Relaxed structures from a DFT study of SiH2Cl2 adsorbed on Ni/Si-terminated NiSi(111) precovered with 1.9 (Cp) per nm²

They can include metastable forms and reference structures, such as a clean host or a free molecule. Learned potentials proposed many of the starting structures, and made any amorphous part.

A slab (C15Cl2H17Ni56Si65), relaxed in rev-vdW-DF2 with the first 68 atoms held:
155
Lattice="12.7812 0 0 -2.3901 12.0786 0 0 0 27.5" pbc="T T F"
Si 12.391 1.375 6
Si 5.402 4.395 6
Si 11.195 7.415 6
Si 4.207 10.434 6
Ni 7.761 0.351 6.214
Ni 0.773 3.371 6.214
Ni 6.566 6.391 6.214
Ni -0.422 9.41 6.214
Si 2.795 2.331 6.349
Si 8.588 5.351 6.349
Si 1.6 8.37 6.349
Si 7.393 11.39 6.349
Si 8.068 2.721 6.425
Si 1.08 5.741 6.425
Si 6.873 8.76 6.425
Si -0.115 11.78 6.425
Ni 10.09 1.681 6.56
Ni 3.102 4.701 6.56
Ni 8.895 7.721 6.56
Ni 1.907 10.74 6.56
Si 5.46 0.657 6.774
Si 11.253 3.677 6.774
Si 4.265 6.697 6.774
Si 10.058 9.716 6.774
Ni 4.741 2.824 7.511
Ni 10.534 5.844 7.511
Ni 3.546 8.863 7.511
Ni 9.339 11.883 7.511
Ni 1.213 1.257 7.78
Ni 7.007 4.277 7.78
Ni 0.018 7.296 7.78
Ni 5.811 10.316 7.78
Si 7.483 0.404 8.517
Si 0.494 3.424 8.517
Si 6.288 6.443 8.517
Si -0.701 9.463 8.517
Ni 8.646 2.4 8.731
Ni 1.658 5.42 8.731
Ni 7.451 8.439 8.731
Ni 0.463 11.459 8.731
Si 10.668 1.36 8.866
Si 3.16 1.75 8.942
Si 3.68 4.379 8.866
Si 8.953 4.77 8.942
Si 9.473 7.399 8.866
Si 1.965 7.789 8.942
Si 2.485 10.419 8.866
Si 7.758 10.809 8.942
Ni 5.182 0.71 9.077
Ni 10.975 3.73 9.077
Ni 3.987 6.749 9.077
Ni 9.78 9.769 9.077
Si 6.345 2.706 9.291
Si -0.643 5.725 9.291
Si 5.15 8.745 9.291
Si -1.838 11.765 9.291
Ni -0.167 1.853 10.028
Ni 5.627 4.873 10.028
Ni -1.362 7.892 10.028
Ni 4.432 10.912 10.028
Ni 9.087 0.286 10.296
Ni 2.099 3.305 10.296
Ni 7.892 6.325 10.296
Ni 0.903 9.345 10.296
Si 8.368 2.453 11.033
Si 1.38 5.472 11.033
Si 7.173 8.492 11.033
Si 0.185 11.512 11.033
Ni 9.528 4.442 11.215
Ni 3.733 1.458 11.26
Ni 2.556 7.49 11.275
Ni 8.329 10.511 11.266
Si 5.741 0.4 11.39
Si 11.056 0.76 11.407
Si 11.563 3.411 11.363
Si 4.584 6.416 11.391
Si 10.331 9.43 11.408
Si 2.847 9.856 11.409
Si 4.061 3.793 11.458
Si 9.842 6.801 11.469
Ni 6.1 2.754 11.605
Ni -0.912 5.746 11.578
Ni 4.864 8.764 11.555
Ni -2.099 11.778 11.568
Si 0.27 7.753 11.736
Si 1.459 1.729 11.818
Si 7.244 4.771 11.806
Si 6.056 10.765 11.853
Ni 7.635 0.879 12.629
Ni 0.666 3.919 12.622
Ni 6.527 6.927 12.564
Ni -0.556 9.95 12.606
Ni 9.96 2.306 12.732
Ni 2.988 5.384 12.807
Ni 8.763 8.368 12.829
Ni 1.72 11.381 12.792
Ni 11.593 0.387 13.622
Si 3.437 1.393 13.643
Si 9.488 4.406 13.565
Ni 3.293 9.423 13.596
Ni 4.608 3.434 13.689
Ni 10.451 6.451 13.715
Si 2.15 7.397 13.659
Si 8.034 10.438 13.663
Si 11.822 2.728 13.945
Ni -0.126 7.72 13.887
Si 5.28 8.391 13.915
Si 3.631 11.721 13.933
Ni 1.115 1.74 14.041
Si 4.897 5.886 13.976
Si -1.405 11.592 14.004
Si 6.639 2.419 14.106
Ni 6.867 4.758 14.104
Si -0.194 5.517 14.091
Si 10.64 8.767 14.064
Ni 5.694 10.65 14.101
Si 9.365 0.669 14.19
Si 2.386 3.733 14.214
Si 8.24 6.619 14.173
Si 1.097 9.713 14.243
H 8.037 3.728 14.448
C -1.073 10.769 15.742
C 6.197 0.251 15.757
C 7.11 1.508 15.776
C 12.021 3.349 15.768
C 0.174 4.593 15.784
C 8.572 0.961 15.914
C 1.623 4.033 15.947
C 10.772 9.537 15.855
C 0.359 10.193 15.976
C 0.117 2.205 16.201
C 4.693 11.193 16.198
H 5.254 0.369 16.311
C 1.43 2.582 16.302
H 11.082 3.475 16.328
Si 6.717 5.414 16.282
H 9.775 9.773 16.26
C 6.005 11.586 16.282
H 12.498 1.23 16.483
H 4.31 10.221 16.506
H 1.023 10.903 16.495
H -1.299 11.502 16.538
H 9.183 1.542 16.622
H 6.874 2.163 16.63
H 2.26 4.602 16.638
H -0.07 5.271 16.619
H 2.239 1.951 16.677
H 6.469 6.826 16.722
C -1.205 8.554 16.654
C 0.092 8.918 16.728
H 6.815 10.968 16.672
H 11.154 7.629 17.053
H 0.883 8.335 17.205
Cl 5.2 4.371 17.357
Cl 8.46 4.842 17.36

A slab (C15Cl2H17Ni56Si65), relaxed in rev-vdW-DF2 with the first 68 atoms held:
155
Lattice="12.7812 0 0 -2.3901 12.0786 0 0 0 27.5" pbc="T T F"
Si 12.391 1.375 6
Si 5.402 4.395 6
Si 11.195 7.415 6
Si 4.207 10.434 6
Ni 7.761 0.351 6.214
Ni 0.773 3.371 6.214
Ni 6.566 6.391 6.214
Ni -0.422 9.41 6.214
Si 2.795 2.331 6.349
Si 8.588 5.351 6.349
Si 1.6 8.37 6.349
Si 7.393 11.39 6.349
Si 8.068 2.721 6.425
Si 1.08 5.741 6.425
Si 6.873 8.76 6.425
Si -0.115 11.78 6.425
Ni 10.09 1.681 6.56
Ni 3.102 4.701 6.56
Ni 8.895 7.721 6.56
Ni 1.907 10.74 6.56
Si 5.46 0.657 6.774
Si 11.253 3.677 6.774
Si 4.265 6.697 6.774
Si 10.058 9.716 6.774
Ni 4.741 2.824 7.511
Ni 10.534 5.844 7.511
Ni 3.546 8.863 7.511
Ni 9.339 11.883 7.511
Ni 1.213 1.257 7.78
Ni 7.007 4.277 7.78
Ni 0.018 7.296 7.78
Ni 5.811 10.316 7.78
Si 7.483 0.404 8.517
Si 0.494 3.424 8.517
Si 6.288 6.443 8.517
Si -0.701 9.463 8.517
Ni 8.646 2.4 8.731
Ni 1.658 5.42 8.731
Ni 7.451 8.439 8.731
Ni 0.463 11.459 8.731
Si 10.668 1.36 8.866
Si 3.16 1.75 8.942
Si 3.68 4.379 8.866
Si 8.953 4.77 8.942
Si 9.473 7.399 8.866
Si 1.965 7.789 8.942
Si 2.485 10.419 8.866
Si 7.758 10.809 8.942
Ni 5.182 0.71 9.077
Ni 10.975 3.73 9.077
Ni 3.987 6.749 9.077
Ni 9.78 9.769 9.077
Si 6.345 2.706 9.291
Si -0.643 5.725 9.291
Si 5.15 8.745 9.291
Si -1.838 11.765 9.291
Ni -0.167 1.853 10.028
Ni 5.627 4.873 10.028
Ni -1.362 7.892 10.028
Ni 4.432 10.912 10.028
Ni 9.087 0.286 10.296
Ni 2.099 3.305 10.296
Ni 7.892 6.325 10.296
Ni 0.903 9.345 10.296
Si 8.368 2.453 11.033
Si 1.38 5.472 11.033
Si 7.173 8.492 11.033
Si 0.185 11.512 11.033
Ni 3.734 1.454 11.247
Ni 9.536 4.446 11.223
Ni 2.536 7.493 11.274
Ni 8.333 10.514 11.263
Si 5.764 0.417 11.376
Si 11.052 0.761 11.422
Si 11.549 3.4 11.382
Si 4.568 6.414 11.398
Si 10.328 9.431 11.389
Si 2.848 9.863 11.394
Si 4.064 3.789 11.494
Si 9.843 6.785 11.456
Ni 6.094 2.75 11.603
Ni -0.904 5.736 11.56
Ni 4.86 8.769 11.551
Ni -2.096 11.778 11.566
Si 1.465 1.722 11.823
Si 7.248 4.76 11.772
Si 0.245 7.76 11.822
Si 6.061 10.761 11.845
Ni 6.504 6.927 12.534
Ni 7.665 0.877 12.617
Ni 0.669 3.91 12.616
Ni -0.548 9.947 12.613
Ni 9.937 2.306 12.77
Ni 2.979 5.404 12.801
Ni 8.737 8.316 12.82
Ni 1.753 11.434 12.762
Ni 11.613 0.35 13.627
Si 3.458 1.424 13.641
Si 9.223 4.341 13.622
Si 2.191 7.431 13.649
Ni 3.317 9.469 13.58
Ni 4.65 3.463 13.736
Ni 10.434 6.387 13.666
Si 8.028 10.4 13.659
Si 11.825 2.71 13.93
Si 5.269 8.374 13.909
Si 10.619 8.761 13.936
Si 3.665 11.781 13.915
Ni 6.885 4.75 13.954
Si 4.918 5.864 14.027
Ni 1.125 1.719 14.052
Si 6.847 2.528 14.1
Si -0.185 5.513 14.062
Ni -0.095 7.753 14.072
Ni 5.692 10.641 14.088
Si -1.391 11.564 14.054
Si 9.395 0.625 14.191
Si 2.411 3.733 14.198
Si 8.2 6.566 14.22
Si 1.158 9.796 14.191
C 6.229 0.314 15.736
C 12.03 3.34 15.746
C 7.192 1.536 15.766
C 0.181 4.586 15.762
C 10.814 9.388 15.751
C -1.044 10.639 15.764
C 8.625 0.929 15.922
C 1.631 4.027 15.926
C 0.409 10.086 15.929
C 0.127 2.193 16.175
C -1.086 8.245 16.188
C 4.675 11.226 16.196
H 5.282 0.467 16.274
C 1.441 2.573 16.276
H 11.099 3.459 16.319
C 0.227 8.631 16.284
H 9.871 9.496 16.307
C 5.999 11.563 16.294
H 12.51 1.22 16.465
H 9.019 4.23 16.505
H 11.294 7.278 16.494
H 4.25 10.265 16.487
H 9.263 1.483 16.628
H 6.963 2.184 16.631
H 2.258 4.596 16.628
H -0.063 5.254 16.607
H 1.03 10.66 16.632
H -1.29 11.309 16.607
H 2.249 1.943 16.653
H 1.037 8.006 16.664
H 6.782 10.912 16.683
H 6.709 4.837 17.24
Si 8.149 4.771 17.575
Cl 8.817 6.662 18.076
Cl 8.38 3.533 19.219

A slab (C15Cl2H17Ni56Si65), relaxed in rev-vdW-DF2 with the first 68 atoms held:
155
Lattice="12.7812 0 0 -2.3901 12.0786 0 0 0 27.5" pbc="T T F"
Si 12.391 1.375 6
Si 5.402 4.395 6
Si 11.195 7.415 6
Si 4.207 10.434 6
Ni 7.761 0.351 6.214
Ni 0.773 3.371 6.214
Ni 6.566 6.391 6.214
Ni -0.422 9.41 6.214
Si 2.795 2.331 6.349
Si 8.588 5.351 6.349
Si 1.6 8.37 6.349
Si 7.393 11.39 6.349
Si 8.068 2.721 6.425
Si 1.08 5.741 6.425
Si 6.873 8.76 6.425
Si -0.115 11.78 6.425
Ni 10.09 1.681 6.56
Ni 3.102 4.701 6.56
Ni 8.895 7.721 6.56
Ni 1.907 10.74 6.56
Si 5.46 0.657 6.774
Si 11.253 3.677 6.774
Si 4.265 6.697 6.774
Si 10.058 9.716 6.774
Ni 4.741 2.824 7.511
Ni 10.534 5.844 7.511
Ni 3.546 8.863 7.511
Ni 9.339 11.883 7.511
Ni 1.213 1.257 7.78
Ni 7.007 4.277 7.78
Ni 0.018 7.296 7.78
Ni 5.811 10.316 7.78
Si 7.483 0.404 8.517
Si 0.494 3.424 8.517
Si 6.288 6.443 8.517
Si -0.701 9.463 8.517
Ni 8.646 2.4 8.731
Ni 1.658 5.42 8.731
Ni 7.451 8.439 8.731
Ni 0.463 11.459 8.731
Si 10.668 1.36 8.866
Si 3.16 1.75 8.942
Si 3.68 4.379 8.866
Si 8.953 4.77 8.942
Si 9.473 7.399 8.866
Si 1.965 7.789 8.942
Si 2.485 10.419 8.866
Si 7.758 10.809 8.942
Ni 5.182 0.71 9.077
Ni 10.975 3.73 9.077
Ni 3.987 6.749 9.077
Ni 9.78 9.769 9.077
Si 6.345 2.706 9.291
Si -0.643 5.725 9.291
Si 5.15 8.745 9.291
Si -1.838 11.765 9.291
Ni -0.167 1.853 10.028
Ni 5.627 4.873 10.028
Ni -1.362 7.892 10.028
Ni 4.432 10.912 10.028
Ni 9.087 0.286 10.296
Ni 2.099 3.305 10.296
Ni 7.892 6.325 10.296
Ni 0.903 9.345 10.296
Si 8.368 2.453 11.033
Si 1.38 5.472 11.033
Si 7.173 8.492 11.033
Si 0.185 11.512 11.033
Ni 9.527 4.473 11.248
Ni 2.547 7.469 11.232
Ni 3.735 1.455 11.264
Ni 8.329 10.511 11.275
Si 5.731 0.373 11.388
Si 11.03 0.804 11.395
Si 11.556 3.434 11.377
Si 4.065 3.779 11.419
Si 4.56 6.419 11.381
Si 10.362 9.431 11.4
Si 2.858 9.808 11.448
Si 9.856 6.809 11.494
Ni -2.13 11.787 11.549
Ni 6.087 2.719 11.566
Ni -0.895 5.768 11.604
Ni 4.889 8.754 11.56
Si 1.462 1.7 11.843
Si 7.259 4.741 11.821
Si 0.259 7.777 11.772
Si 6.039 10.779 11.82
Ni -0.485 9.949 12.539
Ni 7.635 0.886 12.613
Ni 0.676 3.894 12.617
Ni 6.465 6.927 12.614
Ni 9.937 2.374 12.766
Ni 2.95 5.322 12.766
Ni 8.771 8.422 12.803
Ni 1.751 11.339 12.813
Ni 11.498 0.41 13.583
Ni 4.624 3.367 13.627
Si 9.251 4.442 13.643
Si 2.233 7.345 13.639
Si 3.43 1.339 13.66
Ni 10.443 6.481 13.737
Ni 3.449 9.399 13.658
Si 7.984 10.449 13.651
Si 11.848 2.721 13.921
Si 4.839 5.726 13.924
Si -1.724 11.396 13.907
Si 3.63 11.778 13.935
Ni 6.918 4.735 14.048
Ni -0.103 7.768 13.958
Si 10.708 8.881 14.029
Ni 1.095 1.581 14.086
Si 6.789 2.502 14.054
Si -0.143 5.547 14.096
Si 5.613 8.53 14.058
Ni 5.695 10.769 14.067
Si 9.338 0.733 14.193
Si 2.406 3.642 14.189
Si 8.203 6.749 14.199
Si 1.226 9.571 14.175
C 12.026 3.34 15.743
C 5.033 6.36 15.741
C 6.209 0.329 15.753
C 7.134 1.578 15.765
C 0.205 4.564 15.765
C 5.968 7.604 15.759
C 8.586 1.022 15.931
C 1.64 3.961 15.92
C 7.417 7.041 15.927
C 0.084 2.179 16.213
C 5.907 5.213 16.179
C 4.694 11.266 16.2
H 5.263 0.443 16.301
C 1.406 2.522 16.308
H 11.078 3.493 16.279
C 7.222 5.589 16.281
H 4.094 6.483 16.3
C 6.008 11.647 16.294
H 12.446 1.215 16.503
H 5.506 4.239 16.462
H 4.292 10.297 16.498
H 9.208 1.598 16.633
H 6.889 2.25 16.607
H 2.282 4.527 16.612
H -0.017 5.23 16.618
H 8.043 7.611 16.629
H 5.724 8.272 16.604
H 2.195 1.873 16.693
H 8.027 4.955 16.655
H 6.817 11.019 16.67
H -0.48 8.163 17.022
Cl 0.255 10.963 17.307
Cl 2.321 8.327 17.777
Si 0.371 8.991 17.908
H -0.014 8.948 19.341

A slab (C15Cl2H17Ni56Si65), relaxed in rev-vdW-DF2 with the first 68 atoms held:
155
Lattice="12.7812 0 0 -2.3901 12.0786 0 0 0 27.5" pbc="T T F"
Si 12.391 1.375 6
Si 5.402 4.395 6
Si 11.195 7.415 6
Si 4.207 10.434 6
Ni 7.761 0.351 6.214
Ni 0.773 3.371 6.214
Ni 6.566 6.391 6.214
Ni -0.422 9.41 6.214
Si 2.795 2.331 6.349
Si 8.588 5.351 6.349
Si 1.6 8.37 6.349
Si 7.393 11.39 6.349
Si 8.068 2.721 6.425
Si 1.08 5.741 6.425
Si 6.873 8.76 6.425
Si -0.115 11.78 6.425
Ni 10.09 1.681 6.56
Ni 3.102 4.701 6.56
Ni 8.895 7.721 6.56
Ni 1.907 10.74 6.56
Si 5.46 0.657 6.774
Si 11.253 3.677 6.774
Si 4.265 6.697 6.774
Si 10.058 9.716 6.774
Ni 4.741 2.824 7.511
Ni 10.534 5.844 7.511
Ni 3.546 8.863 7.511
Ni 9.339 11.883 7.511
Ni 1.213 1.257 7.78
Ni 7.007 4.277 7.78
Ni 0.018 7.296 7.78
Ni 5.811 10.316 7.78
Si 7.483 0.404 8.517
Si 0.494 3.424 8.517
Si 6.288 6.443 8.517
Si -0.701 9.463 8.517
Ni 8.646 2.4 8.731
Ni 1.658 5.42 8.731
Ni 7.451 8.439 8.731
Ni 0.463 11.459 8.731
Si 10.668 1.36 8.866
Si 3.16 1.75 8.942
Si 3.68 4.379 8.866
Si 8.953 4.77 8.942
Si 9.473 7.399 8.866
Si 1.965 7.789 8.942
Si 2.485 10.419 8.866
Si 7.758 10.809 8.942
Ni 5.182 0.71 9.077
Ni 10.975 3.73 9.077
Ni 3.987 6.749 9.077
Ni 9.78 9.769 9.077
Si 6.345 2.706 9.291
Si -0.643 5.725 9.291
Si 5.15 8.745 9.291
Si -1.838 11.765 9.291
Ni -0.167 1.853 10.028
Ni 5.627 4.873 10.028
Ni -1.362 7.892 10.028
Ni 4.432 10.912 10.028
Ni 9.087 0.286 10.296
Ni 2.099 3.305 10.296
Ni 7.892 6.325 10.296
Ni 0.903 9.345 10.296
Si 8.368 2.453 11.033
Si 1.38 5.472 11.033
Si 7.173 8.492 11.033
Si 0.185 11.512 11.033
Ni 3.734 1.455 11.247
Ni 9.535 4.446 11.223
Ni 2.536 7.493 11.273
Ni 8.333 10.514 11.264
Si 5.765 0.417 11.376
Si 11.052 0.761 11.422
Si 11.549 3.401 11.382
Si 4.569 6.414 11.397
Si 10.329 9.432 11.389
Si 2.848 9.863 11.395
Si 4.063 3.79 11.495
Si 9.843 6.786 11.456
Ni 6.095 2.751 11.603
Ni -0.904 5.736 11.56
Ni 4.86 8.77 11.551
Ni -2.096 11.779 11.566
Si 1.465 1.723 11.823
Si 7.248 4.761 11.772
Si 0.246 7.76 11.822
Si 6.061 10.761 11.845
Ni 6.504 6.929 12.534
Ni 7.665 0.879 12.618
Ni 0.67 3.911 12.617
Ni -0.548 9.948 12.613
Ni 9.937 2.308 12.769
Ni 2.98 5.406 12.801
Ni 8.738 8.319 12.819
Ni 1.754 11.437 12.762
Ni 11.614 0.352 13.628
Si 3.459 1.427 13.64
Si 9.224 4.343 13.621
Si 2.193 7.434 13.648
Ni 3.319 9.473 13.582
Ni 4.651 3.466 13.736
Ni 10.435 6.389 13.665
Si 8.029 10.403 13.659
Si 11.826 2.711 13.93
Si 5.271 8.378 13.909
Si 10.62 8.762 13.937
Si 3.665 11.785 13.918
Ni 6.885 4.754 13.954
Si 4.918 5.867 14.028
Ni 1.126 1.721 14.052
Si 6.849 2.532 14.099
Si -0.185 5.514 14.062
Ni -0.094 7.755 14.072
Ni 5.693 10.644 14.088
Si -1.39 11.566 14.054
Si 9.396 0.627 14.192
Si 2.412 3.735 14.198
Si 8.201 6.569 14.217
Si 1.159 9.798 14.191
C 6.232 0.322 15.739
C 12.031 3.34 15.747
C 7.194 1.544 15.767
C 0.181 4.588 15.762
C 10.816 9.39 15.752
C -1.043 10.642 15.764
C 8.628 0.937 15.924
C 1.632 4.029 15.926
C 0.411 10.09 15.929
C 0.13 2.194 16.175
C -1.083 8.248 16.19
C 4.678 11.235 16.203
H 5.285 0.476 16.277
C 1.443 2.575 16.277
H 11.1 3.457 16.32
C 0.229 8.635 16.285
H 9.874 9.499 16.308
C 6.001 11.573 16.3
H 12.513 1.221 16.465
H 9.07 4.335 16.498
H 11.298 7.282 16.496
H 4.254 10.274 16.494
H 9.267 1.494 16.626
H 6.967 2.195 16.63
H 2.259 4.599 16.628
H -0.063 5.255 16.608
H 1.032 10.665 16.631
H -1.289 11.312 16.606
H 2.251 1.946 16.653
H 1.04 8.01 16.665
H 6.786 10.922 16.688
H 6.737 4.875 17.219
Si 8.176 4.852 17.56
Cl 8.784 6.764 18.062
Cl 8.435 3.624 19.209

A slab (C15Cl2H17Ni56Si65), relaxed in rev-vdW-DF2 with the first 68 atoms held:
155
Lattice="12.7812 0 0 -2.3901 12.0786 0 0 0 27.5" pbc="T T F"
Si 12.391 1.375 6
Si 5.402 4.395 6
Si 11.195 7.415 6
Si 4.207 10.434 6
Ni 7.761 0.351 6.214
Ni 0.773 3.371 6.214
Ni 6.566 6.391 6.214
Ni -0.422 9.41 6.214
Si 2.795 2.331 6.349
Si 8.588 5.351 6.349
Si 1.6 8.37 6.349
Si 7.393 11.39 6.349
Si 8.068 2.721 6.425
Si 1.08 5.741 6.425
Si 6.873 8.76 6.425
Si -0.115 11.78 6.425
Ni 10.09 1.681 6.56
Ni 3.102 4.701 6.56
Ni 8.895 7.721 6.56
Ni 1.907 10.74 6.56
Si 5.46 0.657 6.774
Si 11.253 3.677 6.774
Si 4.265 6.697 6.774
Si 10.058 9.716 6.774
Ni 4.741 2.824 7.511
Ni 10.534 5.844 7.511
Ni 3.546 8.863 7.511
Ni 9.339 11.883 7.511
Ni 1.213 1.257 7.78
Ni 7.007 4.277 7.78
Ni 0.018 7.296 7.78
Ni 5.811 10.316 7.78
Si 7.483 0.404 8.517
Si 0.494 3.424 8.517
Si 6.288 6.443 8.517
Si -0.701 9.463 8.517
Ni 8.646 2.4 8.731
Ni 1.658 5.42 8.731
Ni 7.451 8.439 8.731
Ni 0.463 11.459 8.731
Si 10.668 1.36 8.866
Si 3.16 1.75 8.942
Si 3.68 4.379 8.866
Si 8.953 4.77 8.942
Si 9.473 7.399 8.866
Si 1.965 7.789 8.942
Si 2.485 10.419 8.866
Si 7.758 10.809 8.942
Ni 5.182 0.71 9.077
Ni 10.975 3.73 9.077
Ni 3.987 6.749 9.077
Ni 9.78 9.769 9.077
Si 6.345 2.706 9.291
Si -0.643 5.725 9.291
Si 5.15 8.745 9.291
Si -1.838 11.765 9.291
Ni -0.167 1.853 10.028
Ni 5.627 4.873 10.028
Ni -1.362 7.892 10.028
Ni 4.432 10.912 10.028
Ni 9.087 0.286 10.296
Ni 2.099 3.305 10.296
Ni 7.892 6.325 10.296
Ni 0.903 9.345 10.296
Si 8.368 2.453 11.033
Si 1.38 5.472 11.033
Si 7.173 8.492 11.033
Si 0.185 11.512 11.033
Ni 8.336 10.487 11.228
Ni 3.749 1.452 11.267
Ni 9.524 4.472 11.266
Ni 2.534 7.488 11.251
Si 5.772 0.369 11.403
Si 11.511 3.376 11.421
Si 4.038 3.822 11.412
Si 4.55 6.439 11.392
Si 9.854 6.803 11.412
Si 10.352 9.445 11.377
Si 11.032 0.749 11.484
Ni 6.049 2.73 11.546
Si 2.868 9.824 11.494
Ni -0.907 5.732 11.565
Ni 4.897 8.782 11.601
Ni -2.098 11.784 11.567
Si 1.467 1.71 11.734
Si 7.254 4.719 11.848
Si 0.264 7.763 11.819
Si 6.048 10.798 11.774
Ni 7.708 0.889 12.537
Ni 0.639 3.897 12.596
Ni 6.459 6.908 12.612
Ni -0.532 9.95 12.617
Ni 2.92 5.358 12.8
Ni 8.736 8.349 12.763
Ni 1.785 11.436 12.801
Ni 9.942 2.29 12.854
Ni 4.485 3.411 13.601
Ni 10.402 6.404 13.609
Si 2.248 7.454 13.64
Si 8.019 10.378 13.634
Ni 11.621 0.336 13.701
Si 3.356 1.367 13.653
Si 9.22 4.369 13.662
Ni 3.451 9.492 13.731
Ni 1.069 1.661 13.885
Si 6.455 2.338 13.883
Si 4.842 5.729 13.925
Si 10.615 8.763 13.929
Si 11.828 2.676 14.045
Si -0.198 5.545 13.99
Ni -0.087 7.774 14.041
Ni 5.693 10.788 13.958
Si 3.725 11.895 14.015
Ni 6.876 4.602 14.092
Si 5.651 8.566 14.092
Si -1.398 11.534 14.086
Si 9.395 0.526 14.241
Si 2.289 3.67 14.233
Si 8.189 6.664 14.183
Si 1.212 9.773 14.204
C 0.109 4.703 15.724
C 5.027 6.366 15.739
C 11.96 3.464 15.829
C 5.994 7.583 15.759
C 10.818 9.377 15.752
C -1.016 10.613 15.777
C 7.425 6.972 15.914
C 0.428 10.039 15.935
C 1.544 4.136 15.966
H 10.963 3.694 16.234
C 5.859 5.199 16.203
C -1.093 8.215 16.159
H 4.38 0.82 16.346
C 7.186 5.53 16.292
H 4.083 6.523 16.28
C 0.227 8.579 16.256
H 9.886 9.499 16.322
H 11.28 7.244 16.44
H 5.426 4.249 16.517
H 2.201 4.848 16.491
H -0.13 5.429 16.523
C -0.012 2.485 16.631
H 8.067 7.529 16.614
H 1.027 7.939 16.631
H 5.774 8.254 16.607
H -1.252 11.287 16.618
C 1.283 2.857 16.712
H 7.967 4.878 16.687
H 1.053 10.582 16.657
H 6.69 1.641 16.886
H 12.353 1.557 17.026
H 2.074 2.284 17.199
Si 5.435 1.018 17.371
Cl 3.485 11.275 18.23
Cl 4.639 2.283 18.808

A slab (C15Cl2H17Ni56Si65), relaxed in rev-vdW-DF2 with the first 68 atoms held:
155
Lattice="12.7812 0 0 -2.3901 12.0786 0 0 0 30" pbc="T T F"
Si 12.391 1.375 6
Si 5.402 4.395 6
Si 11.195 7.415 6
Si 4.207 10.434 6
Ni 7.761 0.351 6.214
Ni 0.773 3.371 6.214
Ni 6.566 6.391 6.214
Ni -0.422 9.41 6.214
Si 2.795 2.331 6.349
Si 8.588 5.351 6.349
Si 1.6 8.37 6.349
Si 7.393 11.39 6.349
Si 8.068 2.721 6.425
Si 1.08 5.741 6.425
Si 6.873 8.76 6.425
Si -0.115 11.78 6.425
Ni 10.09 1.681 6.56
Ni 3.102 4.701 6.56
Ni 8.895 7.721 6.56
Ni 1.907 10.74 6.56
Si 5.46 0.657 6.774
Si 11.253 3.677 6.774
Si 4.265 6.697 6.774
Si 10.058 9.716 6.774
Ni 4.741 2.824 7.511
Ni 10.534 5.844 7.511
Ni 3.546 8.863 7.511
Ni 9.339 11.883 7.511
Ni 1.213 1.257 7.78
Ni 7.007 4.277 7.78
Ni 0.018 7.296 7.78
Ni 5.811 10.316 7.78
Si 7.483 0.404 8.517
Si 0.494 3.424 8.517
Si 6.288 6.443 8.517
Si -0.701 9.463 8.517
Ni 8.646 2.4 8.731
Ni 1.658 5.42 8.731
Ni 7.451 8.439 8.731
Ni 0.463 11.459 8.731
Si 10.668 1.36 8.866
Si 3.16 1.75 8.942
Si 3.68 4.379 8.866
Si 8.953 4.77 8.942
Si 9.473 7.399 8.866
Si 1.965 7.789 8.942
Si 2.485 10.419 8.866
Si 7.758 10.809 8.942
Ni 5.182 0.71 9.077
Ni 10.975 3.73 9.077
Ni 3.987 6.749 9.077
Ni 9.78 9.769 9.077
Si 6.345 2.706 9.291
Si -0.643 5.725 9.291
Si 5.15 8.745 9.291
Si -1.838 11.765 9.291
Ni -0.167 1.853 10.028
Ni 5.627 4.873 10.028
Ni -1.362 7.892 10.028
Ni 4.432 10.912 10.028
Ni 9.087 0.286 10.296
Ni 2.099 3.305 10.296
Ni 7.892 6.325 10.296
Ni 0.903 9.345 10.296
Si 8.368 2.453 11.033
Si 1.38 5.472 11.033
Si 7.173 8.492 11.033
Si 0.185 11.512 11.033
Ni 3.73 1.448 11.25
Ni 9.531 4.449 11.227
Ni 2.557 7.491 11.27
Ni 8.332 10.512 11.264
Si 5.745 0.4 11.391
Si 11.05 0.764 11.411
Si 11.547 3.406 11.377
Si 4.579 6.408 11.403
Si 10.315 9.412 11.424
Si 2.844 9.86 11.41
Si 4.063 3.784 11.495
Si 9.835 6.788 11.488
Ni 6.093 2.743 11.603
Ni -0.903 5.745 11.568
Ni 4.857 8.768 11.55
Ni -2.102 11.77 11.563
Si 0.273 7.748 11.727
Si 1.459 1.723 11.816
Si 7.244 4.759 11.778
Si 6.062 10.757 11.843
Ni 6.512 6.928 12.541
Ni 7.653 0.868 12.611
Ni 0.66 3.911 12.619
Ni -0.557 9.935 12.593
Ni 9.931 2.309 12.763
Ni 2.984 5.397 12.803
Ni 1.725 11.394 12.798
Ni 8.75 8.328 12.861
Ni 11.597 0.366 13.609
Si 3.445 1.415 13.639
Si 9.219 4.339 13.634
Ni 3.289 9.447 13.596
Ni 4.644 3.453 13.735
Ni 10.427 6.376 13.708
Si 2.159 7.404 13.654
Si 8.028 10.409 13.659
Si 11.812 2.721 13.928
Ni -0.127 7.697 13.874
Si 5.259 8.372 13.902
Si 3.648 11.761 13.919
Ni 1.112 1.737 14.036
Ni 6.89 4.745 13.964
Si 4.922 5.857 14.026
Si -1.393 11.587 13.982
Si 6.839 2.522 14.095
Si -0.208 5.495 14.09
Si 10.638 8.713 14.059
Ni 5.682 10.636 14.084
Si 9.384 0.623 14.18
Si 2.404 3.734 14.202
Si 8.201 6.562 14.247
Si 1.091 9.702 14.227
C 6.224 0.31 15.735
C -1.081 10.755 15.717
C 7.186 1.531 15.758
C 12.019 3.332 15.753
C 0.175 4.574 15.78
C 10.775 9.515 15.841
C 8.62 0.926 15.912
C 1.624 4.009 15.935
C 0.355 10.193 15.96
C 0.112 2.179 16.168
H 9.776 9.749 16.239
C 4.672 11.223 16.192
H 5.279 0.461 16.277
C 1.429 2.551 16.268
H 11.085 3.449 16.322
C 5.996 11.562 16.287
H 12.49 1.204 16.443
H 4.247 10.262 16.485
H 1.017 10.918 16.461
H -1.317 11.487 16.513
H 9.262 1.485 16.609
H 2.234 1.911 16.633
H 6.963 2.197 16.609
H 2.252 4.568 16.643
H -0.069 5.244 16.623
C -1.196 8.558 16.666
C 0.097 8.933 16.739
H 6.782 10.908 16.667
H 11.168 7.64 17.081
H 0.892 8.363 17.224
Cl 9.716 5.238 18.265
Si 9.567 5.256 20.316
H 8.914 3.998 20.751
H 10.923 5.427 20.894
Cl 8.402 6.843 20.902
